Relaxed structures from a DFT study of SiCl3 adsorbed on Si-terminated tetragonal MoSi2(112) precovered with 16.9 F per nm²

They can include metastable forms and reference structures, such as a clean host or a free molecule. Learned potentials proposed many of the starting structures, and made any amorphous part.

A slab (Cl3F21Mo24Si61), relaxed in rev-vdW-DF2 with the first 48 atoms held:
109
Lattice="12.8556 0 0 -3.222 9.6417 0 0 0 25" pbc="T T F"
Si 3.178 3.18 6
Si 9.606 3.18 6
Si -0.039 6.394 6
Si 6.389 6.394 6
Si 3.172 9.608 6
Si 9.6 9.608 6
Si 5.609 2.397 6.673
Si 12.036 2.397 6.673
Si 2.392 5.611 6.673
Si 8.82 5.611 6.673
Si -0.825 8.825 6.673
Si 5.603 8.825 6.673
Mo 1.581 1.583 7.321
Mo 8.009 1.583 7.321
Mo 4.793 4.797 7.321
Mo 11.22 4.797 7.321
Mo 1.576 8.011 7.321
Mo 8.004 8.011 7.321
Si 3.982 0.769 7.968
Si 10.41 0.769 7.968
Si 0.765 3.983 7.968
Si 7.193 3.983 7.968
Si 3.977 7.197 7.968
Si 10.404 7.197 7.968
Si 3.196 3.199 8.641
Si 9.624 3.199 8.641
Si -0.02 6.413 8.641
Si 6.407 6.413 8.641
Si 3.191 9.627 8.641
Si 9.619 9.627 8.641
Mo 5.597 2.385 9.289
Mo 12.024 2.385 9.289
Mo 2.38 5.599 9.289
Mo 8.808 5.599 9.289
Mo -0.836 8.813 9.289
Mo 5.591 8.813 9.289
Si 1.57 1.571 9.937
Si 7.997 1.571 9.937
Si 4.781 4.785 9.937
Si 11.209 4.785 9.937
Si 1.564 7.999 9.937
Si 7.992 7.999 9.937
Si 4 0.787 10.609
Si 10.428 0.787 10.609
Si 0.784 4.001 10.609
Si 7.212 4.001 10.609
Si 3.995 7.215 10.609
Si 10.423 7.215 10.609
Mo 3.167 3.176 11.246
Mo 9.595 3.181 11.217
Mo -0.024 6.387 11.231
Mo 6.39 6.409 11.246
Mo 3.176 9.61 11.213
Mo 9.605 9.606 11.205
Si -0.769 8.72 11.93
Si 11.961 2.4 11.967
Si 8.787 5.57 12.004
Si 5.544 8.807 11.975
Si 5.536 2.333 12.067
Si 2.334 5.549 12.057
Si 7.978 1.616 12.434
Si 11.232 4.807 12.448
Si 1.565 1.554 12.476
Si 4.82 4.82 12.455
Si 1.653 8.044 12.454
Si 8.053 8.028 12.465
Mo -2.407 7.214 13.114
Mo 10.417 0.788 13.207
Mo 7.239 4.049 13.22
Mo 4.04 7.235 13.234
Mo 3.914 0.78 13.268
Mo 0.745 3.961 13.274
Si 9.502 9.588 13.691
Si 9.079 2.532 14.329
Si -0.618 5.975 14.304
Si 5.998 6 14.26
Si -1.208 9.111 14.439
Si 2.448 2.481 14.499
Si 5.985 8.738 14.599
F 6.276 3.183 15.047
Si 8.624 5.055 15.027
F 3.221 6.008 15.007
F 9.441 6.503 15.017
F 7.1 7.383 14.999
Si 3.13 8.728 15.039
F 6.829 0.653 15.083
F -0.356 2.845 15.081
F 10.053 4.091 15.094
Si 1.745 5.27 15.091
F 1.507 9.215 15.059
Si 4.948 2.189 15.184
F 3.873 3.597 15.229
F 0.954 6.818 15.182
Si 11.508 1.527 15.432
F 8.502 2.292 15.814
F -1.028 5.62 15.836
F 5.578 5.629 15.781
F 1.994 2.094 16.006
F -1.073 8.809 16.009
F 12.44 0.443 16.21
F 5.705 9.029 16.164
F 3.16 8.194 16.539
F 1.702 4.861 16.623
F 8.184 5.026 16.55
F 10.794 2.12 16.729
Si 5.003 1.859 17.594
Cl 6.895 1.475 18.236
Cl 3.766 0.388 18.252
Cl 4.401 3.672 18.317

A slab (Cl3F21Mo24Si61), relaxed in rev-vdW-DF2 with the first 48 atoms held:
109
Lattice="12.8556 0 0 -3.222 9.6417 0 0 0 25" pbc="T T F"
Si 3.178 3.18 6
Si 9.606 3.18 6
Si -0.039 6.394 6
Si 6.389 6.394 6
Si 3.172 9.608 6
Si 9.6 9.608 6
Si 5.609 2.397 6.673
Si 12.036 2.397 6.673
Si 2.392 5.611 6.673
Si 8.82 5.611 6.673
Si -0.825 8.825 6.673
Si 5.603 8.825 6.673
Mo 1.581 1.583 7.321
Mo 8.009 1.583 7.321
Mo 4.793 4.797 7.321
Mo 11.22 4.797 7.321
Mo 1.576 8.011 7.321
Mo 8.004 8.011 7.321
Si 3.982 0.769 7.968
Si 10.41 0.769 7.968
Si 0.765 3.983 7.968
Si 7.193 3.983 7.968
Si 3.977 7.197 7.968
Si 10.404 7.197 7.968
Si 3.196 3.199 8.641
Si 9.624 3.199 8.641
Si -0.02 6.413 8.641
Si 6.407 6.413 8.641
Si 3.191 9.627 8.641
Si 9.619 9.627 8.641
Mo 5.597 2.385 9.289
Mo 12.024 2.385 9.289
Mo 2.38 5.599 9.289
Mo 8.808 5.599 9.289
Mo -0.836 8.813 9.289
Mo 5.591 8.813 9.289
Si 1.57 1.571 9.937
Si 7.997 1.571 9.937
Si 4.781 4.785 9.937
Si 11.209 4.785 9.937
Si 1.564 7.999 9.937
Si 7.992 7.999 9.937
Si 4 0.787 10.609
Si 10.428 0.787 10.609
Si 0.784 4.001 10.609
Si 7.212 4.001 10.609
Si 3.995 7.215 10.609
Si 10.423 7.215 10.609
Mo 3.174 3.177 11.219
Mo 9.598 3.182 11.242
Mo -0.035 6.399 11.22
Mo 6.386 6.387 11.226
Mo 3.168 9.599 11.22
Mo 9.601 9.611 11.237
Si 2.337 5.554 11.945
Si -0.872 8.788 11.939
Si 5.547 2.326 12.031
Si 12.002 2.361 12.03
Si 8.783 5.57 12.022
Si 5.548 8.762 12.025
Si 7.996 1.585 12.428
Si 4.814 4.801 12.413
Si 1.603 8.031 12.418
Si 8.002 8.025 12.44
Si 1.605 1.615 12.471
Si -1.61 4.828 12.456
Mo 3.966 0.735 13.237
Mo 10.431 0.811 13.213
Mo 0.798 4.038 13.192
Mo 7.204 4.028 13.234
Mo 3.957 7.167 13.239
Mo -2.409 7.256 13.169
Si 9.111 2.639 14.243
Si 9.174 9.107 14.231
Si -0.472 5.978 14.291
Si 2.665 2.631 14.409
Si 5.782 5.763 14.411
Si 2.536 8.807 14.522
Si 2.51 5.452 14.566
Si -0.725 8.745 14.57
F 3.721 3.973 14.915
F 6.178 3.044 15
F -0.283 3.229 15.035
Si 8.559 5.038 15.04
F 9.434 6.433 15.033
F 0.47 7.321 14.987
F 6.112 9.549 14.998
F 0.42 0.921 15.052
Si 5.26 1.658 15.083
F 10.05 4.097 15.082
Si 5.237 8.146 15.067
F 6.747 0.708 15.168
Si 11.717 1.801 15.164
F 6.757 7.228 15.157
F 8.677 2.247 15.771
F -0.931 5.58 15.792
F 8.717 8.723 15.758
F 2.193 2.394 15.934
F 5.456 5.34 15.939
F 2.26 5.636 16.14
F 2.208 8.538 16.079
F -1.043 8.941 16.133
F 4.885 1.711 16.622
F 8.153 4.983 16.57
F 4.863 8.137 16.606
Si 11.411 1.741 17.552
Cl 10.001 0.41 18.164
Cl 10.915 3.617 18.183
Cl 0.37 1.219 18.318

A slab (Cl3F21Mo24Si61), relaxed in rev-vdW-DF2 with the first 48 atoms held:
109
Lattice="12.8556 0 0 -3.222 9.6417 0 0 0 25" pbc="T T F"
Si 3.178 3.18 6
Si 9.606 3.18 6
Si -0.039 6.394 6
Si 6.389 6.394 6
Si 3.172 9.608 6
Si 9.6 9.608 6
Si 5.609 2.397 6.673
Si 12.036 2.397 6.673
Si 2.392 5.611 6.673
Si 8.82 5.611 6.673
Si -0.825 8.825 6.673
Si 5.603 8.825 6.673
Mo 1.581 1.583 7.321
Mo 8.009 1.583 7.321
Mo 4.793 4.797 7.321
Mo 11.22 4.797 7.321
Mo 1.576 8.011 7.321
Mo 8.004 8.011 7.321
Si 3.982 0.769 7.968
Si 10.41 0.769 7.968
Si 0.765 3.983 7.968
Si 7.193 3.983 7.968
Si 3.977 7.197 7.968
Si 10.404 7.197 7.968
Si 3.196 3.199 8.641
Si 9.624 3.199 8.641
Si -0.02 6.413 8.641
Si 6.407 6.413 8.641
Si 3.191 9.627 8.641
Si 9.619 9.627 8.641
Mo 5.597 2.385 9.289
Mo 12.024 2.385 9.289
Mo 2.38 5.599 9.289
Mo 8.808 5.599 9.289
Mo -0.836 8.813 9.289
Mo 5.591 8.813 9.289
Si 1.57 1.571 9.937
Si 7.997 1.571 9.937
Si 4.781 4.785 9.937
Si 11.209 4.785 9.937
Si 1.564 7.999 9.937
Si 7.992 7.999 9.937
Si 4 0.787 10.609
Si 10.428 0.787 10.609
Si 0.784 4.001 10.609
Si 7.212 4.001 10.609
Si 3.995 7.215 10.609
Si 10.423 7.215 10.609
Mo -0.044 6.398 11.239
Mo 6.378 6.377 11.241
Mo 3.167 9.593 11.232
Mo 3.188 3.188 11.283
Mo 9.597 3.181 11.258
Mo 9.599 9.609 11.265
Si 2.339 5.605 11.865
Si 5.601 2.303 12.001
Si 12 2.366 12.004
Si 8.759 5.562 12.009
Si -0.869 8.781 11.996
Si 5.55 8.766 12.002
Si 8.004 1.568 12.443
Si 4.798 4.774 12.441
Si 11.207 4.808 12.443
Si 1.56 8.034 12.435
Si 7.974 8.001 12.44
Si 1.577 1.578 12.477
Mo 4.021 0.764 13.212
Mo 10.444 0.823 13.212
Mo 7.191 4.017 13.245
Mo 0.824 4.075 13.161
Mo 3.957 7.166 13.238
Mo 10.428 7.243 13.212
Si 2.954 2.954 13.863
Si 9.128 2.645 14.238
Si -0.512 5.881 14.237
Si 9.121 9.118 14.181
Si 5.713 5.721 14.424
Si 2.613 8.854 14.443
Si 2.374 5.649 14.483
F -0.154 3.226 15.033
F 6.137 9.526 14.996
F 2.846 0.107 15.077
F 6.809 0.748 15.122
F 0.485 0.945 15.082
Si 5.328 1.707 15.09
Si 11.795 1.82 15.137
F 6.227 3.085 15.094
F 10.033 4.118 15.106
Si 8.516 5.018 15.057
F 9.351 6.434 15.059
Si 5.252 8.132 15.086
Si -1.151 8.285 15.062
F 0.337 7.435 15.169
F 6.71 7.177 15.267
F 3.5 3.438 15.359
F 8.657 8.781 15.723
F 8.726 2.235 15.774
F -0.884 5.496 15.774
F 5.29 5.272 15.918
F 2.227 8.602 15.994
F 2.199 5.678 16.076
F 4.91 1.593 16.613
F 8.088 4.945 16.582
F -1.632 8.203 16.571
F 4.826 8.178 16.614
Si 11.483 1.81 17.518
Cl 10.229 0.359 18.199
Cl 0.53 1.492 18.216
Cl 10.836 3.628 18.18

A slab (F21Mo24Si60), relaxed in rev-vdW-DF2 with the first 48 atoms held:
105
Lattice="12.8556 0 0 -3.222 9.6417 0 0 0 25" pbc="T T F"
Si 3.178 3.18 6
Si 9.606 3.18 6
Si -0.039 6.394 6
Si 6.389 6.394 6
Si 3.172 9.608 6
Si 9.6 9.608 6
Si 5.609 2.397 6.673
Si 12.036 2.397 6.673
Si 2.392 5.611 6.673
Si 8.82 5.611 6.673
Si -0.825 8.825 6.673
Si 5.603 8.825 6.673
Mo 1.581 1.583 7.321
Mo 8.009 1.583 7.321
Mo 4.793 4.797 7.321
Mo 11.22 4.797 7.321
Mo 1.576 8.011 7.321
Mo 8.004 8.011 7.321
Si 3.982 0.769 7.968
Si 10.41 0.769 7.968
Si 0.765 3.983 7.968
Si 7.193 3.983 7.968
Si 3.977 7.197 7.968
Si 10.404 7.197 7.968
Si 3.196 3.199 8.641
Si 9.624 3.199 8.641
Si -0.02 6.413 8.641
Si 6.407 6.413 8.641
Si 3.191 9.627 8.641
Si 9.619 9.627 8.641
Mo 5.597 2.385 9.289
Mo 12.024 2.385 9.289
Mo 2.38 5.599 9.289
Mo 8.808 5.599 9.289
Mo -0.836 8.813 9.289
Mo 5.591 8.813 9.289
Si 1.57 1.571 9.937
Si 7.997 1.571 9.937
Si 4.781 4.785 9.937
Si 11.209 4.785 9.937
Si 1.564 7.999 9.937
Si 7.992 7.999 9.937
Si 4 0.787 10.609
Si 10.428 0.787 10.609
Si 0.784 4.001 10.609
Si 7.212 4.001 10.609
Si 3.995 7.215 10.609
Si 10.423 7.215 10.609
Mo 3.161 3.177 11.241
Mo 9.61 3.179 11.244
Mo -0.034 6.387 11.238
Mo 6.39 6.388 11.232
Mo 3.171 9.6 11.226
Mo 9.603 9.63 11.248
Si 11.982 2.411 11.885
Si 2.339 5.542 11.944
Si -0.865 8.775 11.938
Si 5.558 2.323 12.036
Si 8.781 5.569 12.021
Si 5.546 8.761 12.006
Si 8.008 1.594 12.443
Si 4.828 4.794 12.419
Si 1.61 8.028 12.423
Si 8.01 8.022 12.445
Si 1.636 1.578 12.479
Si 11.231 4.841 12.483
Mo 10.461 0.812 13.174
Mo 7.222 4.016 13.243
Mo 3.966 7.165 13.245
Mo -2.418 7.268 13.18
Mo 3.974 0.736 13.251
Mo 0.775 4.024 13.268
Si -0.615 2.012 14.298
Si 9.172 2.623 14.278
Si -0.482 6.012 14.3
Si 9.112 9.059 14.306
Si 2.69 2.616 14.448
Si 5.804 5.763 14.412
Si 2.544 8.794 14.529
Si 2.552 5.47 14.579
Si -0.742 8.772 14.572
F 3.731 3.982 14.916
F 6.201 3.039 15.014
F 9.43 6.42 15.046
F 0.493 7.321 14.97
F 6.173 9.549 14.965
Si 5.292 1.647 15.093
F 10.063 4.079 15.124
Si 8.572 5.013 15.06
F 6.773 7.215 15.145
Si 5.267 8.168 15.059
F 6.773 0.701 15.165
F 0.4 0.973 15.201
F -0.296 3.282 15.296
F 8.746 2.192 15.785
F -0.948 5.638 15.803
F 8.66 8.734 15.822
F 5.464 5.345 15.939
F 2.257 2.386 15.983
F 2.265 5.633 16.147
F 2.229 8.529 16.088
F -1.041 8.937 16.14
F 4.919 1.693 16.632
F 8.156 4.956 16.587
F 4.924 8.197 16.605
